Relaxed structures: F-43m YNiSb(100) on Fd-3m Si(100)

4 cells of YNiSb(100) on 5 of Si(100), with [011] along [01-3]; the film is strained by −3.8% and −3.8% in the plane and +2.1% along its normal. The learned potential PET-MAD placed the film on the substrate, for up to three pairs of terminations. DFT then relaxed up to 6 Å on each side of the interface, with the rest of the substrate held and the rest of the film rigid, and the same atoms of each slab alone.

The interface (10 H, 28 Ni, 28 Sb, 85 Si and 28 Y atoms), relaxed in r2SCAN+rVV10:
179
Lattice="3.8403 7.6806 0 -7.6806 3.8403 0 0 0 60.48" pbc="T T F"
H -1.918 1.659 7.141
H -5.758 5.5 7.141
H -1.918 5.5 7.141
H 1.923 5.5 7.141
H -1.918 9.34 7.141
H -5.766 3.691 8.291
H -1.926 3.691 8.291
H -5.766 7.531 8.291
H -1.926 7.531 8.291
H 1.915 7.531 8.291
Si -1.92 2.223 8.515
Si -5.761 6.063 8.515
Si -1.92 6.063 8.515
Si 1.92 6.063 8.515
Si -1.92 9.904 8.515
Si -0.001 1.895 9.806
Si -3.842 5.736 9.806
Si -0.001 5.736 9.806
Si -3.842 9.576 9.806
Si -0.001 9.576 9.806
Si -3.84 3.818 11.162
Si 0 3.818 11.162
Si -3.84 7.658 11.162
Si 0 7.658 11.162
Si -3.84 11.498 11.162
Si -5.761 3.842 12.518
Si -1.921 3.842 12.518
Si 1.92 3.842 12.518
Si -1.921 7.683 12.518
Si 1.92 7.683 12.518
Si -1.92 1.92 13.873
Si -5.76 5.76 13.873
Si -1.92 5.76 13.873
Si 1.92 5.76 13.873
Si -1.92 9.601 13.873
Si -3.84 1.92 15.231
Si 0 1.92 15.231
Si -3.84 5.76 15.231
Si 0 5.76 15.231
Si -3.84 9.601 15.231
Si 0 0 16.588
Si -3.84 3.84 16.588
Si 0 3.84 16.588
Si -3.84 7.681 16.588
Si 0 7.681 16.588
Si -5.76 3.84 17.946
Si -1.92 3.84 17.946
Si 1.92 3.84 17.946
Si -1.92 7.681 17.946
Si 1.92 7.681 17.946
Si -1.92 1.92 19.304
Si -5.76 5.76 19.304
Si -1.92 5.76 19.304
Si 1.92 5.76 19.304
Si -1.92 9.601 19.304
Si -3.84 1.92 20.662
Si 0 1.92 20.662
Si -3.84 5.76 20.662
Si 0 5.76 20.662
Si -3.84 9.601 20.662
Si 0 0 22.019
Si -3.84 3.84 22.019
Si 0 3.84 22.019
Si -3.84 7.681 22.019
Si 0 7.681 22.019
Si -5.76 3.84 23.377
Si -1.92 3.84 23.377
Si 1.92 3.84 23.377
Si -1.92 7.681 23.377
Si 1.92 7.681 23.377
Si -1.92 1.92 24.735
Si -5.76 5.76 24.735
Si -1.92 5.76 24.735
Si 1.92 5.76 24.735
Si -1.92 9.601 24.735
Si -0.006 1.989 26.117
Si -3.843 5.707 26.085
Si 0.005 5.788 26.106
Si 0.004 9.525 26.086
Si -3.846 9.653 26.069
Si -3.842 7.691 27.333
Si -0.032 0.058 27.441
Si -3.861 3.736 27.421
Si -0.046 3.923 27.515
Si 0.004 7.657 27.541
Si -5.706 7.728 28.736
Si -5.79 3.742 28.761
Si -2.001 7.661 28.787
Si -2.017 3.909 28.864
Si 1.952 7.664 28.914
Si -5.356 5.727 29.912
Si -2.89 5.807 29.972
Si -1.369 2.009 30.078
Si 2.621 5.717 30.076
Si -2.614 9.565 30.086
Ni -1.954 7.582 31.093
Ni 0.472 1.713 31.248
Y 1.343 3.891 32.378
Y 3.016 7.224 32.502
Y -0.69 9.569 32.602
Sb -1.539 2.546 32.843
Y -2.746 5.369 32.781
Sb 0.038 6.62 32.756
Sb -5.652 4.635 32.992
Sb -3.494 8.329 33.018
Ni -0.677 4.554 34.308
Ni 1.179 8.424 34.325
Ni -4.606 6.494 34.435
Ni -2.682 10.328 34.414
Sb 1.182 3.626 35.938
Sb 3.079 7.443 35.942
Sb -0.732 9.388 35.947
Y -1.689 2.649 36.007
Sb -2.672 5.518 35.989
Y 0.207 6.494 35.963
Y -5.565 4.57 36.069
Y -3.62 8.414 36.073
Ni 0.213 1.691 37.603
Ni -3.627 3.611 37.603
Ni 2.133 5.532 37.603
Ni -1.707 7.452 37.603
Sb -1.707 2.651 39.214
Y 1.173 3.611 39.214
Sb -5.548 4.571 39.214
Y -2.667 5.532 39.214
Sb 0.213 6.492 39.214
Y 3.093 7.452 39.214
Sb -3.627 8.412 39.214
Y -0.747 9.372 39.214
Ni -0.747 4.571 40.824
Ni -4.587 6.492 40.824
Ni 1.173 8.412 40.824
Ni -2.667 10.332 40.824
Y -1.707 2.651 42.435
Sb 1.173 3.611 42.435
Y -5.548 4.571 42.435
Sb -2.667 5.532 42.435
Y 0.213 6.492 42.435
Sb 3.093 7.452 42.435
Y -3.627 8.412 42.435
Sb -0.747 9.372 42.435
Ni 0.213 1.691 44.046
Ni -3.627 3.611 44.046
Ni 2.133 5.532 44.046
Ni -1.707 7.452 44.046
Sb -1.707 2.651 45.656
Y 1.173 3.611 45.656
Sb -5.548 4.571 45.656
Y -2.667 5.532 45.656
Sb 0.213 6.492 45.656
Y 3.093 7.452 45.656
Sb -3.627 8.412 45.656
Y -0.747 9.372 45.656
Ni -0.747 4.571 47.267
Ni -4.587 6.492 47.267
Ni 1.173 8.412 47.267
Ni -2.667 10.332 47.267
Y -1.712 2.647 48.858
Sb 1.164 3.615 48.862
Y -5.549 4.576 48.857
Sb -2.665 5.528 48.862
Y 0.211 6.496 48.857
Sb 3.096 7.448 48.862
Y -3.632 8.408 48.858
Sb -0.756 9.375 48.862
Ni 0.209 1.691 50.454
Ni -3.632 3.612 50.453
Ni 2.129 5.532 50.453
Ni -1.711 7.451 50.454
Sb -1.722 2.638 52.076
Y 1.096 3.647 52.073
Sb -5.546 4.588 52.078
Y -2.604 5.497 52.077
Sb 0.214 6.508 52.078
Y 3.156 7.417 52.077
Sb -3.642 8.398 52.076
Y -0.824 9.407 52.073
Ni -4.589 6.494 53.385
Ni 1.172 8.414 53.385

The strained slab of F-43m YNiSb(100) alone (28 Ni, 28 Sb and 28 Y atoms), relaxed in r2SCAN+rVV10:
84
Lattice="3.8403 7.6806 0 -7.6806 3.8403 0 0 0 35.84" pbc="T T F"
Ni 0.182 1.708 6.994
Ni -1.738 7.469 6.994
Sb -1.722 2.662 8.266
Y 1.184 3.711 8.266
Sb -5.593 4.597 8.266
Y -2.738 5.468 8.266
Sb 0.167 6.517 8.266
Y 3.022 7.388 8.266
Sb -3.642 8.422 8.266
Y -0.737 9.472 8.266
Ni -0.778 4.589 9.901
Ni -4.618 6.509 9.901
Ni 1.142 8.429 9.901
Ni -2.698 10.349 9.901
Y -1.728 2.663 11.489
Sb 1.147 3.639 11.477
Y -5.589 4.594 11.489
Sb -2.703 5.538 11.477
Y 0.172 6.514 11.489
Sb 3.057 7.459 11.477
Y -3.649 8.424 11.489
Sb -0.773 9.399 11.478
Ni 0.181 1.708 13.088
Ni -3.659 3.628 13.088
Ni 2.101 5.548 13.088
Ni -1.739 7.468 13.088
Sb -1.739 2.668 14.699
Y 1.141 3.628 14.699
Sb -5.579 4.588 14.699
Y -2.699 5.548 14.699
Sb 0.181 6.508 14.699
Y 3.061 7.468 14.699
Sb -3.659 8.428 14.699
Y -0.779 9.388 14.699
Ni -0.779 4.588 16.31
Ni -4.619 6.508 16.31
Ni 1.141 8.428 16.31
Ni -2.699 10.348 16.31
Y -1.739 2.668 17.92
Sb 1.141 3.628 17.92
Y -5.579 4.588 17.92
Sb -2.699 5.548 17.92
Y 0.181 6.508 17.92
Sb 3.061 7.468 17.92
Y -3.659 8.428 17.92
Sb -0.779 9.388 17.92
Ni 0.181 1.708 19.531
Ni -3.659 3.628 19.531
Ni 2.101 5.548 19.531
Ni -1.739 7.468 19.531
Sb -1.739 2.668 21.142
Y 1.141 3.628 21.142
Sb -5.579 4.588 21.142
Y -2.699 5.548 21.142
Sb 0.181 6.508 21.142
Y 3.061 7.468 21.142
Sb -3.659 8.428 21.142
Y -0.779 9.388 21.142
Ni -0.779 4.588 22.753
Ni -4.619 6.508 22.753
Ni 1.141 8.428 22.753
Ni -2.699 10.348 22.753
Y -1.744 2.663 24.343
Sb 1.132 3.631 24.347
Y -5.581 4.593 24.343
Sb -2.696 5.544 24.348
Y 0.179 6.513 24.343
Sb 3.064 7.464 24.348
Y -3.664 8.424 24.343
Sb -0.788 9.392 24.347
Ni 0.178 1.707 25.939
Ni -3.664 3.628 25.938
Ni 2.097 5.548 25.938
Ni -1.743 7.467 25.939
Sb -1.753 2.654 27.562
Y 1.064 3.663 27.558
Sb -5.578 4.604 27.564
Y -2.636 5.513 27.562
Sb 0.183 6.524 27.564
Y 3.124 7.434 27.562
Sb -3.674 8.414 27.562
Y -0.856 9.423 27.558
Ni -4.621 6.51 28.87
Ni 1.14 8.43 28.87
